Relaxed structures from a DFT study of N on O's site in amorphous Ga-Zn oxide (Ga:Zn = 1:5)

They can include metastable forms and reference structures, such as a clean host or a free molecule. Learned potentials proposed many of the starting structures, and made any amorphous part.

A periodic cell (Ga12NO77Zn60, charge +1), relaxed in r2SCAN:
150
Lattice="12.3414 0 0 0 12.3414 0 0 0 12.3414" pbc="T T T"
Zn 6.287 2.605 0.3
Zn 3.131 10.218 0.266
Ga 0.258 11.712 0.336
O 0.902 3.857 0.544
Zn 2.863 2.814 0.553
Zn 6.396 10.929 0.592
O 4.49 11.523 0.723
O 4.827 3.793 0.751
O 8.06 2.211 0.859
Zn 8.663 8.2 0.884
Zn 11.912 8.301 0.863
Ga 1.569 5.5 1.129
O 9.572 12.036 1.097
O 6.894 9.107 1.31
Zn 9.162 3.82 1.353
O 2.806 8.725 1.437
O 0.022 10.195 1.445
O 0.04 0.743 1.509
O 0.192 6.632 1.524
Ga 6.251 7.36 1.483
O 7.864 6.507 1.623
O 10.197 8.665 1.894
Ga 8.302 0.743 1.984
Zn 0.289 2.744 2.078
Zn 10.435 10.607 2.097
O 6.948 11.891 2.208
O 2.428 2.344 2.316
Zn 4.558 4.993 2.286
O 10.952 3.736 2.446
O 2.633 5.338 2.641
Zn 1.506 9.75 2.635
Zn 4.347 11.747 2.684
Zn 11.53 5.56 2.766
O 5.04 6.945 2.81
Zn 1.628 0.691 2.902
Zn 11.085 0.65 3.124
Zn 3.918 8.57 3.075
Zn 7.049 10.101 3.145
O 8.209 3.946 3.208
O 2.356 11.381 3.31
Zn 8.256 5.885 3.383
O 5.075 10.07 3.459
O 9.167 1.256 3.559
Zn 3.767 2.615 3.735
Ga 10.016 8.209 3.725
O 4.561 0.894 3.837
O 0.204 1.619 3.895
O 4.942 4.124 3.92
O 10.127 6.346 3.927
O 10.425 11.345 3.915
Zn 9.769 3.093 3.959
O 8.345 8.884 4.039
O 2.337 8.864 4.255
Zn 6.716 3.74 4.49
Ga 2.34 5.204 4.487
O 0.525 5.786 4.533
O 11.522 8.778 4.567
Zn 0.775 7.745 4.748
Zn 6.09 0.621 4.837
Zn 5.288 6.593 4.778
O 7.074 5.867 4.945
O 7.072 11.283 5.122
Zn 8.929 12.212 5.057
O 2.385 3.458 5.165
Zn 2.369 10.87 5.214
Zn 0.424 2.83 5.299
Zn 5.227 10.302 5.406
Zn 11.315 10.516 5.417
O 10.844 3.354 5.53
Zn 10.999 5.366 5.524
O 3.511 6.145 5.615
O 6.503 2.266 5.743
Zn 8.08 9.666 5.787
O 5.259 8.387 5.873
Zn 3.3 8.176 6.226
O 0.66 11.102 6.277
O 3.847 11.184 6.424
Ga 7.698 6.445 6.569
O 1.402 8.139 6.6
O 9.707 10.523 6.592
O 8.78 0.907 6.752
O 9.362 5.74 6.79
Zn 2.886 2.768 6.872
Zn 10.264 2.146 6.973
O 0.949 2.269 7.11
O 7.958 8.224 7.102
Zn 0.547 0.354 7.372
Ga 7.181 1.708 7.357
O 11.985 5.251 7.368
Zn 4.177 5.891 7.543
O 6.208 6.011 7.616
Zn 0.684 6.768 7.594
Zn 0.556 9.618 7.571
Zn 5.817 8.119 7.787
Zn 9.688 8.875 7.805
Zn 4.344 12.319 7.928
O 11.095 0.655 8.062
O 3.83 7.737 8.138
O 6.229 0.375 8.21
Ga 10.286 5.22 8.237
O 11.473 8.294 8.226
Zn 9.472 11.863 8.196
O 3.634 1.86 8.306
Zn 0.054 3.51 8.288
O 10.391 3.417 8.516
O 7.572 2.984 8.633
Zn 6.577 4.601 8.973
O 3.506 4.765 8.966
O 1.183 0.448 9.304
O 1.361 9.845 9.278
O 9.43 10.12 9.338
Zn 2.603 8.331 9.466
O 1.161 6.849 9.558
O 6.293 8.602 9.583
Zn 2.083 2.133 9.695
Zn 9.142 2.465 9.723
Zn 4.78 2.492 9.844
N 4.75 4.43 9.786
O 10.462 6.153 9.807
O 3.921 11.572 9.81
Zn 11.678 0.922 9.909
Ga 11.783 7.485 9.887
Zn 6.93 0.214 10.048
O 8.833 0.527 9.959
O 0.827 3.653 10.036
Ga 2.069 11.335 10.015
Zn 1.982 5.199 10.228
Zn 7.922 9.479 10.31
Zn 5.061 9.976 10.273
O 7.542 5.404 10.474
Zn 10.887 10.095 10.537
Zn 6.59 7.075 10.724
O 3.552 9.016 11.048
O 6.705 10.85 11.044
O 5.858 1.476 11.124
O 10.692 2.158 11.058
Ga 9.138 5.975 11.169
O 11.431 11.746 11.242
O 3.18 1.985 11.253
O 11.551 8.517 11.336
O 8.521 7.782 11.359
Zn 4.221 0.375 11.567
Zn 11.675 3.719 11.643
Zn 4.633 5.039 11.609
Zn 9.723 0.521 11.73
O 1.884 11.497 11.861
O 2.692 5.826 11.996
O 10.027 4.807 12.248
O 5.361 6.829 12.264
Zn 3.503 7.579 12.331

A periodic cell (Ga12NO77Zn60, charge +1), relaxed in HSE06:
150
Lattice="12.3414 0 0 0 12.3414 0 0 0 12.3414" pbc="T T T"
Zn 3.135 10.218 0.25
Zn 6.283 2.595 0.305
Ga 0.256 11.701 0.333
Zn 2.865 2.825 0.546
O 0.903 3.865 0.538
Zn 6.386 10.92 0.596
O 4.487 11.522 0.721
O 4.825 3.793 0.752
O 8.055 2.214 0.874
Zn 8.65 8.189 0.9
Zn 11.902 8.296 0.855
Ga 1.568 5.501 1.128
O 9.595 12.052 1.108
O 6.886 9.1 1.315
Zn 9.162 3.822 1.353
O 2.815 8.736 1.438
O 0.026 10.188 1.441
O 0.044 0.732 1.498
O 0.195 6.631 1.522
Ga 6.245 7.36 1.494
O 7.85 6.509 1.642
O 10.195 8.664 1.89
Ga 8.312 0.743 1.984
Zn 0.293 2.739 2.064
Zn 10.443 10.602 2.1
O 6.969 11.887 2.196
O 2.428 2.333 2.302
Zn 4.549 4.992 2.292
O 10.957 3.74 2.437
O 2.623 5.329 2.641
Zn 1.517 9.757 2.633
Zn 4.34 11.742 2.687
Zn 11.536 5.564 2.773
O 5.034 6.947 2.813
Zn 1.614 0.691 2.891
Zn 11.079 0.652 3.108
Zn 3.916 8.578 3.079
Zn 7.047 10.107 3.147
O 8.212 3.95 3.218
O 2.351 11.388 3.313
Zn 8.259 5.881 3.399
O 5.076 10.072 3.461
O 9.166 1.255 3.558
Zn 3.765 2.608 3.72
Ga 10.023 8.209 3.718
O 4.572 0.895 3.823
O 0.193 1.626 3.879
Zn 9.777 3.09 3.947
O 4.941 4.115 3.913
O 10.13 6.352 3.929
O 10.429 11.353 3.911
O 8.359 8.89 4.031
O 2.339 8.868 4.261
Zn 6.711 3.741 4.495
Ga 2.341 5.197 4.487
O 0.533 5.784 4.536
O 11.524 8.779 4.555
Zn 6.088 0.627 4.838
Zn 5.29 6.598 4.78
Zn 0.776 7.746 4.752
O 7.071 5.869 4.957
O 7.071 11.283 5.123
Zn 8.926 12.213 5.056
O 2.382 3.453 5.157
Zn 2.363 10.878 5.217
Zn 0.418 2.825 5.289
Zn 5.225 10.297 5.407
Zn 11.311 10.515 5.406
O 10.841 3.355 5.529
Zn 10.99 5.363 5.53
O 3.511 6.13 5.618
O 6.509 2.263 5.749
Zn 8.089 9.661 5.779
O 5.258 8.385 5.873
Zn 3.299 8.157 6.225
O 0.652 11.101 6.282
O 3.851 11.201 6.412
Ga 7.698 6.445 6.575
O 1.4 8.13 6.6
O 9.708 10.523 6.588
O 8.778 0.912 6.751
O 9.355 5.738 6.801
Zn 2.871 2.747 6.859
Zn 10.254 2.155 6.977
O 0.939 2.267 7.101
O 7.962 8.221 7.095
Zn 0.533 0.353 7.38
Ga 7.181 1.707 7.359
O 11.976 5.258 7.368
Zn 4.191 5.899 7.551
O 6.216 6.01 7.623
Zn 0.674 6.774 7.607
Zn 0.569 9.61 7.57
Zn 5.82 8.111 7.789
Zn 9.688 8.889 7.807
Zn 4.351 12.322 7.931
O 11.087 0.661 8.067
O 3.831 7.742 8.134
O 6.236 0.374 8.21
Ga 10.286 5.22 8.237
O 11.472 8.296 8.234
Zn 9.467 11.868 8.193
O 3.631 1.863 8.302
Zn 0.051 3.517 8.279
O 10.39 3.423 8.518
O 7.57 2.981 8.632
Zn 6.579 4.6 8.987
O 3.536 4.782 8.987
O 1.179 0.442 9.305
O 1.37 9.849 9.273
O 9.427 10.123 9.341
Zn 2.601 8.331 9.466
O 1.156 6.847 9.561
O 6.296 8.6 9.584
Zn 2.081 2.123 9.694
Zn 9.143 2.461 9.721
N 4.744 4.436 9.792
O 10.458 6.154 9.803
O 3.916 11.565 9.807
Zn 11.672 0.909 9.911
Zn 4.765 2.496 9.853
Ga 11.781 7.479 9.885
O 8.832 0.53 9.971
O 0.838 3.654 10.019
Ga 2.068 11.334 10.013
Zn 6.929 0.221 10.053
Zn 1.99 5.199 10.227
Zn 7.917 9.483 10.309
Zn 5.065 9.972 10.273
O 7.548 5.413 10.477
Zn 10.892 10.09 10.53
Zn 6.601 7.084 10.738
O 3.558 9.007 11.046
O 6.7 10.851 11.046
O 5.853 1.478 11.127
O 10.701 2.159 11.057
Ga 9.14 5.981 11.165
O 11.43 11.737 11.244
O 3.176 1.976 11.252
O 11.553 8.511 11.327
O 8.528 7.783 11.369
Zn 4.224 0.369 11.559
Zn 11.673 3.725 11.638
Zn 4.644 5.046 11.619
Zn 9.738 0.529 11.735
O 1.875 11.484 11.852
O 2.692 5.831 12.001
O 10.021 4.814 12.242
O 5.365 6.834 12.274
Zn 3.507 7.58 12.339

A periodic cell (Ga12NO77Zn60, net moment 1 μB), relaxed in r2SCAN:
150
Lattice="12.3414 0 0 0 12.3414 0 0 0 12.3414" pbc="T T T"
Zn 3.49 7.599 0.027
Zn 6.295 2.613 0.313
Zn 3.15 10.257 0.312
Ga 0.243 11.702 0.284
O 0.885 3.841 0.491
Zn 2.85 2.812 0.558
Zn 6.389 10.954 0.607
O 4.497 11.586 0.718
O 4.823 3.784 0.751
Zn 11.881 8.321 0.799
O 8.06 2.219 0.874
Zn 8.644 8.214 0.947
Ga 1.519 5.503 1.021
O 9.586 12.033 1.075
Zn 9.183 3.816 1.321
O 6.862 9.119 1.325
O 0.146 6.628 1.42
O 0.02 10.199 1.413
O 0.037 0.743 1.46
Ga 6.213 7.379 1.52
O 2.843 8.746 1.478
O 7.827 6.518 1.636
O 10.206 8.66 1.933
Ga 8.321 0.74 1.979
Zn 0.273 2.764 2.052
Zn 10.435 10.6 2.08
Zn 4.506 4.999 2.237
O 6.976 11.883 2.213
O 2.397 2.394 2.318
O 10.947 3.764 2.406
O 2.582 5.317 2.517
Zn 1.498 9.791 2.61
Zn 11.498 5.614 2.727
Zn 4.334 11.767 2.698
O 4.995 6.932 2.807
Zn 1.618 0.717 2.853
Zn 11.097 0.629 3.09
O 8.234 3.937 3.198
Zn 3.865 8.525 3.22
Zn 6.988 10.11 3.177
O 2.374 11.435 3.272
Zn 8.227 5.881 3.39
O 5.021 10.081 3.515
O 9.193 1.252 3.551
O 4.657 1.032 3.664
Zn 3.702 2.665 3.801
Ga 9.988 8.222 3.774
O 0.187 1.636 3.856
Zn 9.818 3.095 3.942
O 4.99 4.165 3.894
O 10.084 6.354 3.898
O 10.465 11.329 3.895
O 8.312 8.908 4.042
O 2.201 8.974 4.26
Zn 6.764 3.623 4.416
Ga 2.218 5.265 4.351
O 0.437 5.85 4.438
Zn 5.185 6.102 4.714
Zn 6.021 0.62 4.836
O 11.423 8.722 4.765
Zn 0.755 7.788 4.881
O 7.059 5.867 4.956
O 2.357 3.554 5.109
O 7.051 11.333 5.121
Zn 8.939 12.204 5.061
Zn 2.349 10.877 5.198
Zn 0.464 2.817 5.277
O 3.394 6.316 5.282
O 10.882 3.387 5.512
Zn 11.034 5.418 5.516
Zn 5.157 10.379 5.48
Zn 11.299 10.534 5.456
O 6.457 2.271 5.746
Zn 7.999 9.698 5.783
O 5.219 8.569 6.088
O 0.661 11.067 6.301
O 3.818 11.48 6.327
Zn 3.396 7.973 6.374
Ga 7.708 6.488 6.549
O 9.633 10.624 6.545
O 8.802 0.978 6.722
O 1.471 7.965 6.713
O 9.373 5.765 6.754
Zn 10.304 2.19 6.961
Zn 2.784 3.217 7.044
O 0.963 2.279 7.091
O 7.977 8.259 7.087
Ga 7.192 1.715 7.33
Zn 0.58 0.358 7.354
O 12.023 5.34 7.356
Zn 0.633 9.511 7.549
Zn 1.35 6.302 7.629
O 6.318 6.037 7.704
Zn 9.64 8.98 7.794
Zn 4.308 0.159 7.904
Zn 5.853 8.135 7.855
O 11.114 0.682 8.048
O 6.226 0.408 8.192
Zn 0.071 3.555 8.238
O 2.594 4.867 8.162
Ga 10.339 5.28 8.19
Zn 9.456 11.925 8.18
O 3.665 2.039 8.336
O 3.879 7.589 8.327
Zn 4.338 5.742 8.412
O 11.413 8.654 8.408
O 10.401 3.474 8.506
O 7.616 2.955 8.635
Zn 6.846 4.629 8.955
O 1.484 9.873 9.23
O 1.22 0.461 9.289
O 9.344 10.227 9.322
O 1.182 6.874 9.616
Zn 2.611 8.333 9.556
O 6.312 8.635 9.644
Zn 2.105 2.148 9.673
Zn 9.207 2.468 9.717
Zn 4.833 2.604 9.838
N 4.954 4.545 9.835
O 10.448 6.233 9.751
Ga 11.824 7.511 9.806
O 3.962 11.642 9.801
O 8.818 0.557 9.942
Zn 11.717 0.927 9.893
Zn 6.919 0.248 10.028
O 0.761 3.596 10.045
Ga 2.12 11.359 10.008
Zn 1.904 5.139 10.178
Zn 5.072 10.028 10.288
Zn 10.985 10.06 10.295
Zn 7.936 9.532 10.36
O 7.568 5.454 10.526
Zn 6.614 7.126 10.795
O 5.877 1.535 11.102
O 10.697 2.118 11.062
O 3.587 9.062 11.101
O 6.706 10.907 11.065
O 3.224 2.074 11.232
Ga 9.192 6.044 11.162
O 11.445 11.701 11.165
O 11.556 8.525 11.286
O 8.537 7.823 11.405
Zn 4.248 0.433 11.549
Zn 11.662 3.697 11.605
Zn 4.625 5.062 11.648
Zn 9.733 0.437 11.673
O 2.691 5.828 11.915
O 1.899 11.517 11.852
O 10.036 4.811 12.202
O 5.345 6.84 12.281

A periodic cell (Ga12NO77Zn60, net moment 1 μB), relaxed in HSE06:
150
Lattice="12.3414 0 0 0 12.3414 0 0 0 12.3414" pbc="T T T"
Zn 3.491 7.604 0.032
Zn 6.291 2.606 0.318
Zn 3.154 10.257 0.297
Ga 0.242 11.69 0.283
O 0.885 3.848 0.489
Zn 2.848 2.823 0.552
Zn 6.378 10.945 0.613
O 4.493 11.586 0.719
O 4.821 3.786 0.754
Zn 11.871 8.316 0.793
O 8.055 2.224 0.89
Ga 1.516 5.504 1.022
Zn 8.633 8.201 0.959
O 9.604 12.047 1.085
Zn 9.186 3.818 1.32
O 6.855 9.113 1.331
O 0.15 6.628 1.422
O 0.022 10.193 1.41
O 0.04 0.732 1.451
Ga 6.208 7.379 1.528
O 2.846 8.758 1.476
O 7.813 6.518 1.651
O 10.202 8.66 1.931
Ga 8.329 0.742 1.979
Zn 0.276 2.761 2.043
Zn 10.441 10.595 2.083
Zn 4.495 4.997 2.242
O 6.995 11.881 2.202
O 2.4 2.384 2.309
O 10.95 3.77 2.398
O 2.571 5.308 2.519
Zn 1.507 9.797 2.611
Zn 11.504 5.619 2.736
Zn 4.326 11.768 2.703
Zn 1.603 0.718 2.841
O 4.985 6.934 2.803
Zn 11.092 0.631 3.078
O 8.239 3.94 3.209
Zn 3.863 8.538 3.217
Zn 6.986 10.118 3.179
O 2.366 11.442 3.275
Zn 8.233 5.877 3.4
O 5.022 10.086 3.518
O 9.194 1.252 3.551
O 4.662 1.031 3.664
O 0.177 1.646 3.841
Zn 3.701 2.661 3.791
Ga 9.994 8.224 3.769
Zn 9.827 3.094 3.932
O 4.99 4.164 3.893
O 10.087 6.362 3.901
O 10.47 11.335 3.892
O 8.325 8.915 4.036
O 2.203 8.978 4.264
Zn 6.762 3.631 4.424
Ga 2.217 5.259 4.353
O 0.442 5.849 4.443
Zn 5.182 6.1 4.7
Zn 6.019 0.629 4.842
O 11.427 8.724 4.755
Zn 0.76 7.792 4.888
O 7.056 5.872 4.961
O 2.356 3.551 5.105
O 7.048 11.334 5.122
Zn 8.936 12.205 5.061
Zn 2.342 10.888 5.2
Zn 0.463 2.81 5.274
O 3.392 6.305 5.282
Zn 11.297 10.533 5.447
O 10.882 3.388 5.512
Zn 11.033 5.415 5.522
Zn 5.156 10.377 5.482
O 6.47 2.271 5.751
Zn 8.008 9.694 5.776
O 5.22 8.574 6.094
O 0.654 11.067 6.307
O 3.822 11.488 6.32
Zn 3.401 7.958 6.378
Ga 7.711 6.49 6.545
O 9.632 10.625 6.542
O 8.802 0.98 6.724
O 1.473 7.961 6.718
O 9.365 5.757 6.763
Zn 10.297 2.197 6.965
Zn 2.776 3.217 7.044
O 0.955 2.281 7.09
O 7.985 8.253 7.08
Ga 7.195 1.712 7.333
Zn 0.572 0.36 7.365
O 12.018 5.345 7.361
Zn 1.351 6.299 7.635
Zn 0.64 9.506 7.553
O 6.321 6.031 7.693
Zn 9.639 8.998 7.797
Zn 4.312 0.16 7.904
Zn 5.856 8.127 7.855
O 11.109 0.687 8.053
O 6.231 0.409 8.194
Zn 0.07 3.562 8.239
O 2.602 4.866 8.164
Ga 10.339 5.279 8.188
Zn 9.454 11.93 8.181
O 3.666 2.04 8.333
O 3.881 7.586 8.33
Zn 4.352 5.739 8.384
O 11.412 8.665 8.421
O 10.4 3.479 8.508
O 7.611 2.948 8.636
Zn 6.867 4.635 8.938
O 1.496 9.876 9.225
O 1.22 0.456 9.292
O 9.338 10.229 9.327
O 1.174 6.874 9.618
Zn 2.61 8.331 9.554
O 6.314 8.632 9.642
Zn 2.111 2.14 9.672
Zn 9.209 2.462 9.717
O 10.441 6.237 9.741
Zn 4.835 2.593 9.839
N 4.943 4.549 9.848
Ga 11.82 7.508 9.803
O 3.958 11.637 9.8
Zn 11.716 0.914 9.896
Zn 6.921 0.248 10.034
O 8.818 0.558 9.953
O 0.769 3.595 10.039
Ga 2.12 11.358 10.007
Zn 1.905 5.142 10.171
Zn 5.073 10.023 10.287
Zn 10.987 10.052 10.289
Zn 7.929 9.532 10.36
O 7.566 5.458 10.516
Zn 6.618 7.129 10.805
O 5.878 1.532 11.11
O 10.706 2.117 11.06
Ga 9.187 6.045 11.15
O 3.59 9.055 11.098
O 6.7 10.904 11.069
O 3.226 2.068 11.232
O 11.446 11.691 11.167
O 11.551 8.515 11.28
O 8.537 7.817 11.413
Zn 4.25 0.427 11.542
Zn 11.663 3.701 11.597
Zn 9.75 0.444 11.678
Zn 4.619 5.074 11.668
O 1.89 11.506 11.846
O 2.685 5.834 11.92
O 10.027 4.814 12.188
O 5.347 6.846 12.289

A periodic cell (Ga12NO77Zn60, charge -1), relaxed in r2SCAN:
150
Lattice="12.3414 0 0 0 12.3414 0 0 0 12.3414" pbc="T T T"
Zn 3.506 7.593 0.03
Zn 6.292 2.622 0.297
Zn 3.155 10.247 0.308
Ga 0.232 11.692 0.271
Zn 2.848 2.846 0.539
O 0.893 3.844 0.501
Zn 6.392 10.958 0.604
O 4.497 11.577 0.725
O 4.82 3.781 0.768
Zn 11.881 8.315 0.801
O 8.063 2.23 0.863
Zn 8.656 8.225 0.945
Ga 1.52 5.52 1.006
O 9.587 12.046 1.084
Zn 9.21 3.819 1.305
O 6.885 9.144 1.341
O 0.031 0.735 1.445
O 0.145 6.633 1.446
O 0.013 10.199 1.415
Ga 6.233 7.404 1.54
O 2.85 8.748 1.483
O 7.845 6.542 1.667
O 10.212 8.665 1.945
Ga 8.315 0.755 1.979
Zn 0.273 2.764 2.039
Zn 10.435 10.605 2.088
Zn 4.493 5.013 2.239
O 6.97 11.899 2.208
O 2.411 2.377 2.299
O 10.942 3.759 2.419
O 2.571 5.316 2.517
Zn 1.504 9.798 2.597
Zn 11.502 5.605 2.74
Zn 4.339 11.771 2.706
Zn 1.613 0.715 2.828
O 5.007 6.94 2.813
Zn 11.086 0.635 3.085
O 8.223 3.938 3.193
Zn 3.861 8.519 3.227
Zn 6.993 10.133 3.188
O 2.374 11.44 3.271
Zn 8.22 5.878 3.415
O 5.021 10.079 3.517
O 9.181 1.252 3.558
O 4.663 1.022 3.692
O 0.183 1.636 3.834
Zn 3.705 2.66 3.775
Ga 9.98 8.219 3.78
Zn 9.798 3.098 3.95
O 4.982 4.168 3.894
O 10.081 6.352 3.911
O 10.461 11.336 3.903
O 8.308 8.912 4.047
Ga 2.213 5.259 4.349
O 2.192 8.983 4.25
Zn 6.755 3.634 4.429
O 0.432 5.848 4.444
Zn 5.185 6.111 4.718
O 11.413 8.721 4.772
Zn 6.015 0.621 4.886
Zn 0.751 7.79 4.864
O 7.05 5.847 4.983
O 2.344 3.534 5.065
O 7.051 11.324 5.126
Zn 8.931 12.206 5.084
O 3.385 6.351 5.235
Zn 2.347 10.876 5.196
Zn 0.447 2.821 5.256
O 10.87 3.381 5.511
Zn 11.01 5.417 5.526
Zn 5.156 10.363 5.483
Zn 11.285 10.53 5.465
O 6.459 2.284 5.761
Zn 7.984 9.666 5.802
O 5.234 8.555 6.088
O 0.655 11.068 6.294
O 3.822 11.468 6.326
Zn 3.392 7.976 6.372
Ga 7.678 6.431 6.609
O 9.616 10.614 6.55
O 8.8 0.996 6.736
O 1.458 7.997 6.691
O 9.339 5.706 6.766
Zn 10.333 2.187 6.986
Zn 2.777 3.169 6.996
O 0.917 2.274 7.071
O 7.996 8.222 7.099
Zn 0.568 0.359 7.347
O 11.973 5.381 7.34
Ga 7.203 1.771 7.36
Zn 1.315 6.329 7.586
Zn 0.631 9.523 7.554
O 6.288 6.02 7.752
Zn 9.643 8.968 7.813
Zn 4.314 0.163 7.903
Zn 5.835 8.087 7.873
O 11.1 0.644 8.05
O 2.51 4.86 7.954
O 6.237 0.43 8.181
Zn 0.155 3.645 8.226
Ga 10.311 5.252 8.205
Zn 9.427 11.927 8.191
O 3.603 1.991 8.31
Zn 4.279 5.705 8.343
O 3.866 7.588 8.302
O 10.465 3.456 8.53
O 11.424 8.665 8.452
O 7.644 3.034 8.63
Zn 6.627 4.57 9.149
O 1.502 9.855 9.226
O 1.197 0.426 9.282
O 9.343 10.234 9.326
O 1.237 6.817 9.598
Zn 2.618 8.304 9.563
Zn 2.062 2.121 9.662
Zn 9.207 2.499 9.722
O 10.473 6.23 9.748
O 6.322 8.631 9.651
Ga 11.888 7.465 9.808
O 3.968 11.629 9.798
Zn 11.699 0.906 9.886
Zn 4.673 2.669 9.88
N 4.723 4.587 9.862
Zn 6.892 0.293 10.031
O 8.799 0.588 9.958
O 0.845 3.654 10.033
Ga 2.128 11.345 10.003
Zn 2.215 5.083 10.082
Zn 5.078 10.02 10.284
Zn 11.011 10.018 10.269
Zn 7.936 9.543 10.369
O 7.621 5.453 10.566
Zn 6.643 7.106 10.783
O 5.829 1.572 11.086
O 10.724 2.122 11.061
O 3.595 9.056 11.099
O 6.703 10.928 11.06
Ga 9.232 6.056 11.17
O 11.422 11.674 11.161
O 3.143 1.988 11.252
O 11.61 8.498 11.28
O 8.576 7.847 11.408
Zn 11.724 3.713 11.549
Zn 4.247 0.42 11.553
Zn 9.734 0.447 11.674
Zn 4.725 5.091 11.669
O 1.885 11.48 11.845
O 2.707 5.855 11.95
O 10.09 4.822 12.206
O 5.386 6.886 12.301

A periodic cell (Ga12NO77Zn60, charge -1), relaxed in HSE06:
150
Lattice="12.3414 0 0 0 12.3414 0 0 0 12.3414" pbc="T T T"
Zn 3.511 7.597 0.036
Zn 6.29 2.619 0.298
Zn 3.16 10.246 0.291
Ga 0.232 11.679 0.269
Zn 2.851 2.858 0.534
O 0.894 3.852 0.497
Zn 6.382 10.951 0.61
O 4.494 11.577 0.727
O 4.82 3.789 0.762
Zn 11.874 8.311 0.795
O 8.058 2.237 0.879
Ga 1.518 5.523 1.006
Zn 8.644 8.216 0.96
O 9.605 12.064 1.097
Zn 9.214 3.823 1.301
O 6.877 9.137 1.346
O 0.035 0.725 1.434
O 0.148 6.633 1.447
O 0.016 10.193 1.412
Ga 6.228 7.403 1.546
O 2.854 8.76 1.482
O 7.832 6.544 1.683
O 10.209 8.667 1.941
Ga 8.321 0.76 1.981
Zn 0.276 2.763 2.027
Zn 10.442 10.602 2.092
Zn 4.481 5.011 2.238
O 6.988 11.898 2.197
O 2.416 2.366 2.288
O 10.944 3.765 2.41
O 2.559 5.303 2.518
Zn 1.513 9.804 2.598
Zn 11.508 5.611 2.75
Zn 4.332 11.772 2.712
Zn 1.599 0.716 2.816
O 4.996 6.942 2.806
Zn 11.078 0.639 3.067
O 8.227 3.942 3.208
Zn 3.859 8.533 3.224
Zn 6.989 10.142 3.191
O 2.367 11.448 3.273
Zn 8.226 5.874 3.426
O 5.022 10.085 3.523
O 9.179 1.253 3.559
O 4.669 1.021 3.693
O 0.171 1.646 3.816
Zn 3.706 2.657 3.765
Ga 9.986 8.222 3.776
Zn 9.807 3.096 3.939
O 4.983 4.169 3.887
O 10.083 6.361 3.914
O 10.47 11.344 3.899
O 8.322 8.924 4.038
Ga 2.212 5.252 4.35
O 2.193 8.988 4.253
Zn 6.753 3.646 4.441
O 0.437 5.846 4.449
Zn 5.181 6.109 4.7
O 11.418 8.724 4.761
Zn 6.015 0.632 4.892
Zn 0.756 7.793 4.87
O 7.045 5.851 4.99
O 2.341 3.529 5.058
O 7.049 11.326 5.129
Zn 8.928 12.207 5.088
O 3.382 6.342 5.23
Zn 2.341 10.886 5.197
Zn 0.445 2.813 5.251
O 10.871 3.382 5.509
Zn 11.007 5.413 5.533
Zn 5.156 10.362 5.489
Zn 11.284 10.531 5.454
O 6.469 2.287 5.769
Zn 7.992 9.66 5.794
O 5.233 8.562 6.099
O 0.65 11.068 6.3
O 3.824 11.475 6.321
Zn 3.398 7.958 6.378
O 9.615 10.617 6.545
Ga 7.68 6.429 6.61
O 8.798 1.004 6.74
O 1.462 7.991 6.695
O 9.33 5.689 6.773
Zn 10.327 2.195 6.99
Zn 2.766 3.164 6.995
O 0.908 2.275 7.067
O 8.011 8.212 7.086
O 11.966 5.386 7.347
Zn 0.56 0.36 7.357
Ga 7.203 1.773 7.367
Zn 1.313 6.325 7.594
Zn 0.641 9.517 7.556
O 6.294 6.018 7.751
Zn 9.645 8.982 7.811
Zn 4.32 0.164 7.905
O 2.512 4.857 7.943
Zn 5.834 8.071 7.877
O 11.095 0.649 8.052
O 6.242 0.431 8.181
Zn 0.153 3.65 8.226
Ga 10.308 5.25 8.205
Zn 9.425 11.932 8.189
O 3.599 1.986 8.308
Zn 4.283 5.693 8.334
O 3.866 7.576 8.306
O 10.462 3.461 8.535
O 11.426 8.669 8.457
O 7.631 3.028 8.642
Zn 6.626 4.579 9.157
O 1.513 9.854 9.223
O 1.194 0.418 9.286
O 9.345 10.235 9.328
O 1.232 6.811 9.6
Zn 2.617 8.298 9.563
O 6.329 8.634 9.646
Zn 2.066 2.108 9.664
Zn 9.206 2.495 9.724
O 10.464 6.239 9.737
Ga 11.886 7.461 9.802
O 3.963 11.623 9.798
Zn 11.693 0.892 9.886
Zn 4.664 2.664 9.885
N 4.709 4.583 9.864
Zn 6.894 0.298 10.036
O 8.801 0.589 9.969
O 0.857 3.647 10.024
Ga 2.127 11.341 10.002
Zn 2.225 5.076 10.077
Zn 5.082 10.016 10.282
Zn 11.015 10.009 10.265
Zn 7.934 9.55 10.367
O 7.622 5.465 10.565
Zn 6.653 7.12 10.796
O 5.827 1.571 11.093
O 10.733 2.121 11.06
O 3.602 9.048 11.096
O 6.699 10.928 11.064
Ga 9.232 6.062 11.162
O 11.423 11.664 11.164
O 3.142 1.978 11.256
O 11.612 8.487 11.273
O 8.582 7.848 11.418
Zn 4.25 0.414 11.547
Zn 11.728 3.715 11.539
Zn 9.751 0.454 11.68
Zn 4.725 5.102 11.668
O 1.877 11.467 11.838
O 2.703 5.864 11.959
O 10.085 4.828 12.192
O 5.39 6.889 12.306
